Relaxed structures from a DFT study of a Si dangling bond (backed by two N and one O) near the interface of Si4O5N2 on Si(001)

They can include metastable forms and reference structures, such as a clean host or a free molecule. Learned potentials proposed many of the starting structures, and made any amorphous part.

A reaction's end (H8N23O54Si154, net moment 1 μB), relaxed in r2SCAN:
239
Lattice="11.5491 0 0 0 11.5491 0 -0.5436 -0.5228 28.8671" pbc="T T T"
O 10.9 7.295 0.158
O 3.294 11.32 0.284
O 0.394 11.35 0.256
Si 10.3 11.424 0.481
Si 2.208 3.547 0.647
Si 9.284 3.838 0.57
O 5.132 6.023 0.565
Si 4.56 7.537 0.629
Si 4.936 11.262 0.604
Si 5.197 3.279 0.817
Si 9.46 7.452 1.013
Si 2.265 7.585 1.007
Si 1.839 11.348 1.094
Si 9.554 1.783 1.801
O 5.574 8.085 1.778
Si 5.462 5.239 2.019
Si 1.79 5.517 2.008
Si 9.546 9.59 1.951
Si 5.483 1.453 2.122
Si 1.835 1.819 2.217
Si 9.359 5.512 2.224
Si 5.538 9.667 2.258
Si 1.811 9.425 2.362
Si 7.58 1.719 3.253
Si 11.351 1.854 3.399
Si 7.373 5.606 3.413
Si 11.395 5.553 3.413
Si 7.611 9.654 3.381
Si 3.644 5.557 3.495
Si 11.335 9.454 3.505
Si 3.693 1.721 3.619
Si 3.691 9.562 3.715
Si 7.485 3.648 4.731
Si 7.493 7.61 4.704
Si 7.582 -0.067 4.815
Si 11.349 7.495 4.805
Si 11.362 11.445 4.78
Si 3.694 3.683 4.909
Si 11.371 3.7 4.851
Si 3.695 7.513 4.865
Si 3.646 11.44 5.039
Si 9.404 7.529 6.136
Si 9.476 -0.11 6.191
Si 1.74 3.682 6.231
Si 5.637 3.673 6.217
Si 9.408 3.699 6.158
Si 1.731 7.533 6.181
Si 5.636 7.556 6.184
Si 1.671 11.429 6.247
Si 5.657 11.424 6.22
Si 9.419 5.627 7.539
Si 1.709 9.471 7.534
Si 9.443 9.476 7.509
Si 1.723 1.778 7.606
Si 5.623 1.766 7.593
Si 9.452 1.792 7.567
Si 1.741 5.627 7.574
Si 5.644 5.626 7.552
Si 5.616 9.481 7.553
Si 3.677 1.752 8.922
Si 7.536 1.759 8.945
Si 3.694 5.634 8.919
Si 11.354 5.63 8.931
Si 3.648 9.494 8.876
Si 7.539 9.49 8.914
Si 11.357 9.484 8.907
Si 11.363 1.777 8.957
Si 7.533 5.63 8.952
Si -0.176 -0.16 10.319
Si 3.659 -0.168 10.29
Si 7.525 -0.16 10.327
Si -0.171 3.692 10.301
Si 3.684 3.676 10.264
Si 7.525 3.68 10.282
Si -0.173 7.587 10.281
Si 3.66 7.595 10.263
Si 7.534 7.583 10.289
Si 9.441 3.639 11.629
Si 1.774 3.655 11.642
Si 5.598 3.685 11.632
Si 9.466 7.611 11.641
Si 5.584 7.663 11.616
Si 1.764 -0.17 11.693
Si 5.565 -0.159 11.668
Si 9.457 -0.154 11.694
Si 1.751 7.562 11.662
Si 9.486 5.613 12.851
Si 5.535 5.695 12.851
Si 5.564 1.759 13.024
Si 1.759 5.587 12.968
Si 1.754 1.754 13.071
Si 9.447 1.755 13.078
Si 1.809 9.466 13.088
Si 5.618 9.528 13.122
Si 9.452 9.5 13.096
Si 7.513 5.774 14.046
Si -0.206 5.44 14.263
Si 3.696 5.672 14.322
Si 7.476 1.724 14.402
Si -0.141 9.424 14.419
Si -0.17 1.706 14.462
Si 3.682 1.815 14.455
Si 3.716 9.465 14.545
Si 7.554 9.63 14.539
Si 7.322 3.863 15.299
Si -0.119 7.366 15.544
Si 7.523 7.544 15.597
Si -0.155 -0.238 15.843
Si 3.757 -0.093 15.845
Si 3.613 3.807 15.769
Si -0.252 3.614 15.85
Si 3.729 7.476 15.885
Si 7.62 -0.011 16.093
Si 9.073 3.853 16.742
Si 5.625 4.439 16.824
Si 9.483 7.081 16.769
Si 5.773 6.788 16.946
Si 1.687 6.88 16.947
Si 1.782 0.19 17.071
H 1.748 1.686 17.105
Si 1.707 4.38 17.086
Si 5.576 -0.041 17.374
N 9.291 5.422 17.424
Si 9.697 -0.022 17.484
O 8.294 2.736 17.763
O 1.384 7.845 18.263
O 5.31 10.126 18.293
O 6.042 3.935 18.391
N 9.764 7.637 18.423
O 10.284 1.142 18.542
O 6.267 6.972 18.519
O 9.47 10.264 18.495
N 5.644 1.315 18.552
Si 6.912 2.58 18.617
O 1.996 3.729 18.595
Si 9.709 6.006 18.946
Si 1.866 -0.045 19.413
Si 9.377 8.944 19.416
O 11.137 5.448 19.484
Si 4.415 9.937 19.65
Si 1.79 8.385 19.718
O 3.403 8.671 19.66
N 3.556 -0.104 19.83
Si 4.545 1.293 19.934
Si 7.144 7.058 19.87
Si 10.907 1.351 20.037
N 1.091 1.506 20.008
N 7.787 8.664 20.022
O 7.511 2.331 20.105
Si 1.933 3.072 20.07
N 8.484 5.917 20.124
N 1.163 10.002 20.07
N 3.525 2.607 20.633
O 1.341 7.119 20.724
O 7.551 -0.309 20.821
Si 0.44 5.718 20.842
O 10.339 9.042 20.776
O 10.596 0.031 20.912
O 10.224 2.555 20.899
H 6.154 6.804 20.927
O 5.417 9.708 20.898
O 1.352 4.327 21.022
Si 7.026 9.732 21.097
Si 7.168 1.204 21.229
Si -0.137 10.211 21.175
N 5.489 1.343 21.434
H 5.642 4.48 21.596
Si 9.014 5.646 21.726
N 10.735 5.865 22.045
Si 4.408 2.447 22.11
O 8.62 4.149 22.216
Si 9.336 2.701 22.264
N 5.209 4.108 22.444
O 8.112 1.64 22.46
O 8.075 6.675 22.552
O 7.347 9.264 22.628
H 4.53 4.81 22.749
O 0.483 10.384 22.67
H 5.938 4.122 23.175
O 5.622 7.421 23.329
Si 7.219 7.801 23.312
O 3.853 2.091 23.571
O 10.249 2.495 23.571
Si 10.945 6.154 23.733
H 1.03 4.547 23.844
O 10.795 7.735 24.082
Si 0.995 10.899 24.136
O 2.516 -0.05 24.218
N 0.849 5.435 24.3
O 3.22 8.081 24.303
O 9.626 5.518 24.46
O 0.08 0.572 24.657
Si 4.705 7.53 24.669
Si 3.563 1.037 24.833
N 7.785 7.709 24.921
Si 10.502 1.681 24.95
H 7.466 3.978 25.084
N 7.083 4.919 25.113
N 0.874 9.493 25.101
O 4.912 0.288 25.329
O 4.635 6.021 25.317
Si 8.367 6.08 25.319
Si 10.902 8.762 25.344
O 9.774 9.912 25.411
O 9.197 0.925 25.546
Si 2.187 8.503 25.51
N 5.363 8.63 25.8
O 10.969 2.801 25.998
Si 1.339 5.54 25.961
Si 7.043 8.834 26.03
N 7.259 10.554 25.985
O 3.026 1.95 26.058
Si 5.728 5.144 26.178
O 1.798 7.074 26.168
Si 8.887 11.024 26.219
O 2.481 4.462 26.361
Si 5.906 -0.077 26.6
O 2.947 9.395 26.605
O 10.876 7.92 26.717
N 5.097 3.663 26.763
N 8.862 6.153 26.938
Si 3.396 3.267 26.988
N 0.006 5.261 27.014
O 6.469 1.306 27.23
Si 4.43 9.112 27.155
Si -0.393 3.624 27.374
O 6.274 6.057 27.409
Si 10.454 6.515 27.429
O 7.448 8.387 27.538
N 5.075 10.557 27.834
O 9.218 11.033 27.805
Si 6.076 2.74 27.92
Si 7.621 6.802 27.956
O 0.742 2.826 28.177
O 4.336 7.882 28.175
O 7.455 3.428 28.405
O 9.904 3.62 28.354
H 1.208 7.305 28.514
N 3.198 2.962 28.694

A reaction's end (H8N23O54Si154, net moment 1 μB), relaxed in r2SCAN:
239
Lattice="11.5491 0 0 0 11.5491 0 -0.5436 -0.5228 28.8671" pbc="T T T"
O 10.917 7.301 0.183
O 3.307 11.325 0.317
O 0.397 11.354 0.295
Si 10.302 11.428 0.491
Si 2.219 3.544 0.637
Si 9.295 3.849 0.588
O 5.148 6.026 0.59
Si 4.952 11.261 0.608
Si 4.577 7.54 0.654
Si 5.213 3.28 0.804
Si 9.47 7.451 1.018
Si 2.277 7.59 1.015
Si 1.849 11.351 1.114
Si 9.564 1.791 1.818
O 5.561 8.076 1.838
Si 5.469 5.231 2.031
Si 1.8 5.518 2.008
Si 9.553 9.588 1.962
Si 5.493 1.46 2.128
Si 1.845 1.825 2.229
Si 9.364 5.52 2.244
Si 5.54 9.671 2.278
Si 1.821 9.425 2.378
Si 7.586 1.72 3.269
Si 11.361 1.859 3.414
Si 7.378 5.608 3.428
Si 11.407 5.554 3.42
Si 7.617 9.657 3.394
Si 3.648 5.557 3.502
Si 11.341 9.458 3.515
Si 3.704 1.724 3.629
Si 3.694 9.569 3.736
Si 7.496 3.65 4.742
Si 7.495 7.613 4.713
Si 7.584 -0.065 4.828
Si 11.359 7.495 4.809
Si 11.366 11.449 4.79
Si 3.699 3.686 4.916
Si 11.383 3.705 4.861
Si 3.701 7.512 4.871
Si 3.647 11.449 5.055
Si 9.412 7.528 6.138
Si 9.48 -0.105 6.204
Si 1.748 3.684 6.243
Si 5.642 3.674 6.222
Si 9.419 3.703 6.167
Si 1.737 7.533 6.189
Si 5.638 7.555 6.192
Si 5.66 11.428 6.234
Si 1.672 -0.112 6.261
Si 1.711 9.473 7.541
Si 9.449 9.472 7.516
Si 1.725 1.784 7.622
Si 5.626 1.773 7.604
Si 9.458 1.799 7.58
Si 1.747 5.629 7.587
Si 5.65 5.626 7.564
Si 9.424 5.629 7.551
Si 5.617 9.478 7.56
Si 3.68 1.759 8.934
Si 3.699 5.635 8.93
Si 11.358 5.633 8.943
Si 3.649 9.495 8.881
Si 7.541 9.477 8.914
Si 11.361 9.483 8.915
Si 7.538 1.773 8.953
Si 11.367 1.784 8.973
Si 7.538 5.626 8.962
Si -0.171 -0.161 10.322
Si 3.664 -0.167 10.291
Si 7.53 -0.16 10.302
Si -0.171 3.698 10.317
Si 3.687 3.681 10.28
Si 7.527 3.688 10.307
Si -0.171 7.59 10.295
Si 3.66 7.598 10.271
Si 7.532 7.573 10.299
Si 5.585 -0.164 11.649
Si 5.58 7.652 11.63
Si 1.77 -0.169 11.697
Si 9.445 -0.159 11.676
Si 9.447 3.645 11.655
Si 1.776 3.665 11.662
Si 5.595 3.691 11.659
Si 1.752 7.569 11.682
Si 9.463 7.601 11.652
Si 9.492 5.616 12.888
Si 5.508 5.698 12.896
Si 5.589 1.738 13.015
Si 1.754 5.595 12.995
Si 9.442 1.734 13.071
Si 1.762 1.753 13.076
Si 1.812 9.477 13.107
Si 5.636 9.535 13.106
Si 9.434 9.505 13.081
Si 7.506 5.785 14.059
Si -0.195 5.459 14.309
Si -0.178 1.676 14.443
Si 7.482 1.723 14.414
Si 3.711 1.796 14.433
Si 3.658 5.697 14.387
Si -0.17 9.454 14.396
Si 3.754 9.509 14.53
Si 7.553 9.638 14.545
Si 7.315 3.871 15.3
Si -0.156 7.42 15.543
Si 7.512 7.551 15.612
Si 11.238 3.575 15.818
Si 3.655 3.764 15.755
Si -0.129 -0.248 15.867
Si 3.762 -0.08 15.876
Si 3.751 7.56 15.897
Si 7.622 -0.003 16.114
Si 9.046 3.854 16.763
Si 9.467 7.089 16.797
Si 5.63 4.439 16.852
H 1.754 1.777 17.038
Si 1.726 3.306 17.03
Si 5.769 6.803 16.982
Si 1.674 7.224 16.959
Si 1.818 11.231 17.121
Si 5.579 -0.027 17.42
N 9.289 5.423 17.43
H 1.746 5.809 17.42
Si 9.71 -0.022 17.501
O 8.279 2.726 17.755
O 1.302 8.144 18.263
O 5.321 10.122 18.303
O 6.06 3.938 18.393
N 9.754 7.638 18.438
O 10.289 1.149 18.542
O 6.287 6.977 18.536
O 9.483 10.257 18.494
N 5.645 1.322 18.576
O 1.964 3.686 18.611
Si 6.912 2.573 18.652
Si 9.703 6.005 18.966
Si 9.381 8.95 19.441
Si 1.88 -0.045 19.47
O 11.13 5.443 19.48
O 3.405 8.676 19.676
Si 4.423 9.941 19.669
N 3.574 -0.103 19.835
Si 1.784 8.454 19.766
Si 7.148 7.071 19.909
Si 4.546 1.307 19.999
Si 10.907 1.354 20.048
N 1.091 1.489 20.007
N 7.793 8.678 20.039
O 7.549 2.326 20.111
Si 1.956 3.051 20.113
N 8.486 5.925 20.146
N 1.19 10.045 20.205
N 3.526 2.592 20.639
O 1.345 7.121 20.666
O 7.54 -0.288 20.838
Si 0.452 5.717 20.827
O 10.351 9.055 20.789
O 10.568 0.041 20.92
O 10.247 2.57 20.901
O 5.426 9.7 20.912
O 1.352 4.327 21.014
H 6.151 6.838 20.958
Si 7.033 9.752 21.12
Si -0.157 10.24 21.242
Si 7.161 1.233 21.265
N 5.494 1.384 21.46
Si 9.034 5.651 21.749
H 5.331 4.758 21.846
N 10.763 5.892 22.044
Si 4.449 2.579 22.155
Si 9.366 2.699 22.281
O 8.683 4.158 22.253
O 8.152 1.637 22.469
N 5.086 4.091 22.561
O 8.106 6.688 22.578
O 7.371 9.278 22.644
O 0.394 10.42 22.758
Si 7.257 7.819 23.343
H 4.774 4.562 23.397
O 5.663 7.437 23.371
O 3.817 2.019 23.549
O 10.304 2.461 23.568
Si 10.974 6.172 23.733
H 1.193 4.665 23.778
O 10.817 7.754 24.09
Si 0.993 10.906 24.205
O 2.523 -0.094 24.269
H 7.062 4.418 24.317
N 0.873 5.461 24.316
O 3.24 8.088 24.336
O 9.665 5.541 24.476
Si 4.722 7.519 24.688
O 0.112 0.586 24.77
Si 3.578 1.026 24.817
N 7.853 7.746 24.943
Si 10.509 1.69 24.974
N 0.89 9.487 25.15
N 7.13 4.949 25.178
O 4.921 0.271 25.349
O 4.622 6.015 25.347
Si 8.402 6.082 25.337
Si 10.915 8.764 25.363
O 9.799 9.926 25.441
Si 2.208 8.501 25.544
O 9.2 0.932 25.561
N 5.39 8.614 25.828
O 10.934 2.828 26.023
Si 1.359 5.545 25.972
Si 7.072 8.835 26.046
N 7.275 10.555 26.011
O 3.053 1.931 26.071
Si 5.752 5.144 26.171
O 1.827 7.073 26.214
Si 8.899 11.035 26.229
O 2.483 4.451 26.376
Si 5.918 -0.074 26.605
O 10.887 7.924 26.74
O 2.97 9.38 26.652
N 5.106 3.67 26.775
Si 3.411 3.256 26.976
N 0.027 5.271 27.036
N 8.882 6.155 26.963
Si 4.462 9.106 27.173
O 6.482 1.301 27.255
Si -0.391 3.64 27.388
O 6.3 6.037 27.422
Si 10.471 6.52 27.447
O 7.461 8.387 27.566
O 9.227 -0.501 27.824
Si 6.097 2.749 27.903
N 5.096 10.557 27.857
Si 7.633 6.8 27.96
O 0.739 2.818 28.187
O 4.386 7.895 28.224
O 7.468 3.424 28.437
O 9.936 3.655 28.413
H 1.218 7.32 28.527
N 3.208 2.959 28.699

A reaction's end (H8N23O54Si154, net moment 1 μB), relaxed in r2SCAN:
239
Lattice="11.5491 0 0 0 11.5491 0 -0.5436 -0.5228 28.8671" pbc="T T T"
O 10.87 7.296 0.181
O 3.274 11.333 0.315
O 0.372 11.358 0.28
Si 10.278 11.428 0.508
Si 9.268 3.849 0.601
O 5.135 6.033 0.596
Si 4.912 11.264 0.647
Si 2.178 3.573 0.691
Si 4.544 7.539 0.656
Si 5.192 3.301 0.861
Si 9.427 7.459 1.029
Si 2.248 7.588 1.033
Si 1.816 11.358 1.119
Si 9.536 1.79 1.823
O 5.554 8.094 1.804
Si 1.764 5.532 2.046
Si 9.526 9.594 1.971
Si 5.469 1.463 2.146
Si 5.457 5.257 2.056
Si 1.812 1.828 2.241
Si 9.341 5.525 2.25
Si 5.516 9.672 2.293
Si 1.794 9.432 2.383
Si 7.566 1.723 3.273
Si 11.332 1.859 3.421
Si 7.363 5.616 3.444
Si 11.373 5.564 3.441
Si 7.595 9.66 3.401
Si 3.629 5.565 3.517
Si 11.317 9.458 3.521
Si 3.676 1.728 3.636
Si 3.67 9.567 3.74
Si 7.475 3.651 4.748
Si 7.484 7.62 4.724
Si 7.571 -0.062 4.832
Si 11.336 7.503 4.825
Si 11.349 11.448 4.794
Si 3.684 3.688 4.923
Si 11.358 3.704 4.867
Si 3.682 7.518 4.885
Si 3.633 11.447 5.056
Si 9.466 -0.109 6.205
Si 1.73 3.683 6.24
Si 5.627 3.672 6.228
Si 9.397 3.699 6.172
Si 1.72 7.535 6.194
Si 9.394 7.534 6.152
Si 5.625 7.56 6.196
Si 5.647 11.426 6.232
Si 1.659 11.431 6.259
Si 9.413 5.628 7.545
Si 1.704 9.473 7.542
Si 9.438 9.478 7.52
Si 1.718 1.78 7.614
Si 5.618 1.766 7.602
Si 9.446 1.792 7.577
Si 1.736 5.627 7.579
Si 5.638 5.626 7.556
Si 5.611 9.483 7.562
Si 3.673 1.75 8.927
Si 3.69 5.631 8.919
Si 11.35 5.628 8.928
Si 3.644 9.492 8.88
Si 7.534 9.487 8.92
Si 11.354 9.483 8.911
Si 7.531 1.756 8.951
Si 11.36 1.776 8.961
Si 7.527 5.627 8.952
Si -0.173 -0.163 10.316
Si 3.66 -0.172 10.291
Si 7.526 -0.164 10.33
Si -0.17 3.694 10.296
Si 3.686 3.675 10.264
Si 7.523 3.68 10.28
Si -0.17 7.582 10.276
Si 3.66 7.59 10.261
Si 7.534 7.576 10.287
Si 9.443 3.642 11.616
Si 1.775 3.654 11.634
Si 5.6 3.683 11.63
Si 9.47 7.597 11.629
Si 5.585 7.651 11.61
Si 1.766 -0.177 11.689
Si 5.567 -0.168 11.667
Si 9.463 -0.162 11.688
Si 1.752 7.551 11.655
Si 9.498 5.607 12.848
Si 5.543 5.69 12.854
Si 5.571 1.754 13.014
Si 1.768 5.58 12.963
Si 1.756 1.751 13.056
Si 9.458 1.758 13.053
Si 1.811 9.454 13.075
Si 5.624 9.513 13.111
Si 9.46 9.482 13.076
Si 7.527 5.776 14.04
Si -0.19 5.424 14.259
Si 3.701 5.662 14.322
Si -0.169 1.706 14.442
Si 7.496 1.727 14.373
Si 3.683 1.816 14.432
Si -0.139 9.399 14.402
Si 3.719 9.44 14.525
Si 7.569 9.608 14.516
Si 7.354 3.86 15.278
Si -0.099 7.345 15.539
Si 7.549 7.538 15.602
Si -0.186 -0.248 15.798
Si 3.748 -0.107 15.791
Si 3.637 3.794 15.766
Si -0.217 3.601 15.852
Si 3.743 7.461 15.886
Si 7.656 -0.023 16.033
Si 9.11 3.851 16.718
Si 5.657 4.431 16.803
Si 9.513 7.067 16.774
Si 5.794 6.779 16.942
Si 1.703 6.851 16.948
Si 1.755 0.152 16.993
H 1.733 1.647 17.094
Si 1.749 4.339 17.116
Si 5.612 -0.046 17.248
N 9.31 5.409 17.42
Si 9.698 -0.053 17.475
O 8.344 2.731 17.733
O 5.408 10.073 18.131
O 1.371 7.833 18.251
N 5.691 1.319 18.423
O 6.082 3.926 18.36
N 9.817 7.606 18.426
O 6.278 6.966 18.515
O 9.524 10.218 18.476
O 10.249 1.101 18.558
Si 6.958 2.577 18.571
O 2.068 3.65 18.613
Si 9.727 5.979 18.949
Si 1.858 -0.092 19.312
Si 9.427 8.91 19.415
Si 4.464 9.894 19.439
O 11.148 5.402 19.489
N 3.599 -0.143 19.566
O 3.444 8.635 19.556
Si 1.828 8.333 19.702
Si 4.587 1.274 19.768
Si 7.154 7.035 19.872
Si 10.88 1.295 20.048
N 1.062 1.427 19.974
N 7.831 8.636 19.999
O 7.524 2.278 20.056
Si 1.925 2.978 20.084
N 8.5 5.907 20.124
N 1.242 9.968 20.115
N 3.452 2.353 20.684
O 1.387 7.061 20.703
O 5.439 9.735 20.746
O 7.633 -0.341 20.778
Si 0.455 5.666 20.845
O 10.402 9.004 20.778
O 10.608 -0.028 20.933
O 10.217 2.496 20.927
H 6.164 6.833 20.934
O 1.334 4.247 21.015
Si 7.058 9.718 21.034
Si 7.175 1.162 21.181
Si -0.089 10.181 21.2
N 5.495 1.181 21.305
Si 9.008 5.646 21.735
H 4.267 10.684 21.78
H 2.642 10.944 21.872
N 10.747 5.861 22.049
Si 4.044 1.511 22.098
O 8.618 4.148 22.211
N 3.543 -0.318 22.256
Si 9.295 2.688 22.271
O 8.075 1.619 22.434
O 8.073 6.689 22.559
O 7.282 9.262 22.583
O 0.58 10.419 22.693
H 3.516 10.918 23.225
Si 7.195 7.81 23.317
O 5.595 7.457 23.364
O 3.84 1.959 23.627
O 10.169 2.513 23.607
Si 10.932 6.166 23.741
H 1.213 4.721 23.781
O 10.76 7.755 24.083
Si 0.894 10.91 24.244
H 7.041 4.39 24.342
N 0.835 5.476 24.338
O 3.182 8.136 24.338
O 2.387 -0.01 24.514
O 9.609 5.543 24.466
O -0.065 0.564 24.658
Si 4.664 7.532 24.694
N 7.793 7.76 24.921
Si 3.502 1.078 25.013
Si 10.404 1.714 24.988
N 7.067 4.971 25.167
N 0.807 9.492 25.161
Si 8.348 6.095 25.332
O 4.838 0.282 25.441
O 4.56 6.043 25.363
Si 10.833 8.756 25.368
O 9.732 9.937 25.431
O 9.116 0.955 25.605
Si 2.148 8.528 25.561
N 5.331 8.64 25.822
O 10.94 2.797 26.036
Si 1.313 5.576 25.999
Si 7.014 8.844 26.04
N 7.216 10.57 26.019
O 2.974 2.037 26.169
Si 5.696 5.168 26.173
O 1.767 7.109 26.228
Si 8.842 11.039 26.254
O 2.462 4.532 26.442
O 2.923 9.424 26.644
Si 5.885 -0.071 26.678
O 10.821 7.925 26.74
N 5.07 3.7 26.809
N -0.033 5.275 27.027
N 8.827 6.164 26.955
Si 3.379 3.354 27.08
Si 4.408 9.116 27.186
O 6.435 1.32 27.29
Si -0.416 3.638 27.399
O 6.254 6.072 27.407
Si 10.412 6.517 27.452
O 7.422 8.4 27.551
O 9.188 11.03 27.836
Si 6.057 2.775 27.948
N 5.062 10.546 27.892
Si 7.589 6.815 27.966
O 0.736 2.861 28.203
O 4.305 7.883 28.199
O 7.437 3.448 28.448
O 9.894 3.631 28.394
H 1.18 7.304 28.545
N 3.181 3.016 28.771

A reaction's end (H8N23O54Si154, net moment 1 μB), relaxed in r2SCAN:
239
Lattice="11.5491 0 0 0 11.5491 0 -0.5436 -0.5228 28.8671" pbc="T T T"
O 10.893 7.281 0.173
O 3.294 11.337 0.339
O 0.384 11.361 0.308
Si 10.289 11.426 0.507
Si 9.288 3.848 0.586
O 5.157 6.032 0.611
Si 4.935 11.258 0.645
Si 2.185 3.574 0.68
Si 4.568 7.538 0.669
Si 5.193 3.296 0.854
Si 9.45 7.451 1.011
Si 2.265 7.592 1.021
Si 1.834 11.361 1.13
Si 9.549 1.793 1.823
O 5.538 8.077 1.863
Si 1.78 5.537 2.039
Si 9.541 9.585 1.964
Si 5.47 5.247 2.06
Si 5.477 1.462 2.15
Si 1.826 1.834 2.245
Si 9.366 5.523 2.241
Si 5.521 9.67 2.304
Si 1.808 9.429 2.383
Si 7.575 1.725 3.276
Si 11.341 1.864 3.421
Si 7.384 5.611 3.437
Si 11.39 5.568 3.44
Si 7.608 9.658 3.398
Si 3.64 5.568 3.518
Si 11.328 9.46 3.517
Si 3.686 1.729 3.642
Si 3.674 9.573 3.75
Si 7.489 3.652 4.746
Si 7.491 7.618 4.715
Si 7.575 -0.063 4.828
Si 11.345 7.507 4.821
Si 11.353 11.452 4.788
Si 3.69 3.691 4.924
Si 11.368 3.709 4.867
Si 3.689 7.52 4.883
Si 3.631 11.454 5.062
Si 9.399 7.539 6.145
Si 9.47 -0.103 6.2
Si 1.737 3.687 6.242
Si 5.635 3.675 6.224
Si 9.407 3.704 6.172
Si 1.726 7.54 6.193
Si 5.632 7.562 6.191
Si 5.65 11.429 6.228
Si 1.656 -0.109 6.26
Si 9.412 5.634 7.545
Si 1.702 9.48 7.54
Si 9.439 9.483 7.518
Si 1.716 1.786 7.618
Si 5.62 1.769 7.6
Si 9.449 1.796 7.577
Si 1.738 5.633 7.581
Si 5.642 5.631 7.555
Si 5.612 9.486 7.559
Si 3.673 1.756 8.924
Si 7.531 1.762 8.949
Si 3.691 5.638 8.917
Si 11.349 5.637 8.927
Si 3.642 9.5 8.873
Si 7.533 9.493 8.916
Si 11.353 9.489 8.909
Si 11.359 1.784 8.964
Si 7.527 5.634 8.95
Si -0.177 -0.158 10.315
Si 3.656 -0.165 10.286
Si 7.522 -0.157 10.325
Si -0.178 3.703 10.294
Si 3.681 3.682 10.26
Si 7.517 3.688 10.277
Si -0.176 7.59 10.274
Si 3.655 7.6 10.254
Si 7.528 7.583 10.283
Si 1.768 3.664 11.634
Si 5.594 3.692 11.629
Si 9.434 3.652 11.614
Si 9.462 7.606 11.629
Si 5.578 7.663 11.608
Si 1.762 -0.168 11.689
Si 5.562 -0.157 11.664
Si 9.456 -0.153 11.685
Si 1.745 7.562 11.656
Si 9.484 5.616 12.847
Si 5.533 5.701 12.849
Si 5.562 1.764 13.013
Si 9.444 1.77 13.048
Si 1.757 5.589 12.964
Si 1.744 1.761 13.055
Si 1.801 9.464 13.08
Si 5.614 9.523 13.109
Si 9.447 9.492 13.072
Si 7.515 5.787 14.038
Si -0.207 5.434 14.253
Si 3.693 5.673 14.315
Si -0.186 1.715 14.435
Si 7.484 1.735 14.37
Si 3.672 1.82 14.43
Si -0.155 9.414 14.397
Si 3.712 9.455 14.524
Si 7.556 9.626 14.511
Si 7.337 3.869 15.275
Si -0.119 7.358 15.529
Si 7.533 7.553 15.595
Si -0.205 -0.235 15.794
Si 3.731 -0.097 15.798
Si -0.243 3.61 15.845
Si 3.623 3.806 15.756
Si 3.733 7.472 15.879
Si 7.626 -0.006 16.038
Si 9.084 3.861 16.728
Si 5.64 4.442 16.802
Si 9.493 7.08 16.776
Si 5.782 6.796 16.947
Si 1.686 6.868 16.939
Si 1.733 0.163 16.987
H 1.72 1.662 17.032
Si 1.728 4.353 17.101
Si 5.586 -0.029 17.276
N 9.292 5.423 17.41
Si 9.67 -0.043 17.476
O 8.316 2.747 17.734
O 5.402 10.085 18.133
O 1.353 7.842 18.23
O 6.068 3.947 18.348
N 5.666 1.343 18.413
N 9.785 7.624 18.414
O 9.478 10.219 18.448
O 10.213 1.107 18.546
O 6.275 6.972 18.508
Si 6.93 2.586 18.586
O 2.04 3.681 18.581
Si 9.706 5.997 18.947
Si 1.833 -0.071 19.31
Si 9.398 8.927 19.419
N 3.58 -0.119 19.486
O 11.134 5.429 19.465
O 3.421 8.658 19.518
Si 4.451 9.918 19.457
Si 1.81 8.363 19.684
Si 4.556 1.304 19.781
N 1.034 1.461 19.908
Si 7.139 7.053 19.881
Si 10.863 1.306 20.039
N 7.808 8.65 20.006
O 7.48 2.288 20.068
Si 1.922 2.997 20.062
N 8.485 5.918 20.12
N 1.205 9.983 20.074
N 3.444 2.405 20.636
O 1.367 7.087 20.678
O 5.417 9.717 20.743
O 7.597 -0.325 20.787
Si 0.446 5.688 20.825
O 10.383 9.018 20.756
O 10.615 -0.016 20.925
O 10.18 2.499 20.912
H 6.142 6.831 20.931
O 1.324 4.278 20.976
Si 7.018 9.736 21.044
Si 7.1 1.171 21.201
Si -0.095 10.183 21.206
N 5.429 1.18 21.308
H 3.091 10.981 21.365
Si 9.004 5.649 21.731
N 10.743 5.867 22.035
Si 3.925 1.469 22.105
N 3.057 -0.004 22.189
O 8.61 4.155 22.206
Si 9.262 2.682 22.263
O 8.03 1.635 22.438
H 1.267 1.985 22.579
O 8.076 6.694 22.557
O 7.278 9.265 22.587
O 0.482 10.315 22.725
H 3.299 10.949 22.964
Si 7.201 7.817 23.317
O 5.608 7.441 23.377
O 10.146 2.505 23.594
O 3.901 1.964 23.66
Si 10.943 6.158 23.729
H 1.206 4.689 23.773
O 10.774 7.74 24.09
Si 0.95 10.895 24.207
H 7.042 4.391 24.34
N 0.844 5.459 24.323
O 3.201 8.129 24.36
O 9.619 5.533 24.457
O 2.415 -0.059 24.645
O -0.037 0.55 24.601
Si 4.68 7.531 24.703
N 7.81 7.758 24.92
Si 3.539 1.056 25.002
Si 10.441 1.692 24.954
N 7.081 4.966 25.17
N 0.834 9.486 25.169
Si 8.362 6.093 25.319
O 4.573 6.045 25.385
Si 10.867 8.753 25.361
O 9.753 9.92 25.443
O 4.886 0.287 25.47
O 9.162 0.946 25.614
Si 2.164 8.522 25.576
N 5.357 8.634 25.836
O 10.99 2.777 26.006
Si 1.327 5.561 25.981
Si 7.041 8.844 26.04
N 7.247 10.568 26.037
O 3.02 2.011 26.187
Si 5.713 5.166 26.176
O 1.777 7.09 26.227
Si 8.874 11.032 26.252
O 2.471 4.514 26.438
Si 5.916 -0.068 26.687
O 10.842 7.918 26.741
O 2.936 9.376 26.698
N 5.089 3.7 26.823
N 8.845 6.155 26.947
N -0.018 5.258 27.018
Si 3.397 3.337 27.063
Si 4.439 9.109 27.195
O 6.476 1.312 27.331
Si -0.404 3.619 27.369
O 6.272 6.06 27.42
Si 10.432 6.507 27.435
O 7.45 8.395 27.554
O 9.212 11.029 27.843
Si 6.069 2.772 27.95
N 5.09 10.543 27.908
Si 7.61 6.808 27.953
O 0.725 2.847 28.217
O 4.378 7.894 28.242
O 9.885 3.597 28.347
O 7.425 3.466 28.491
H 1.195 7.308 28.536
N 3.185 3.021 28.771
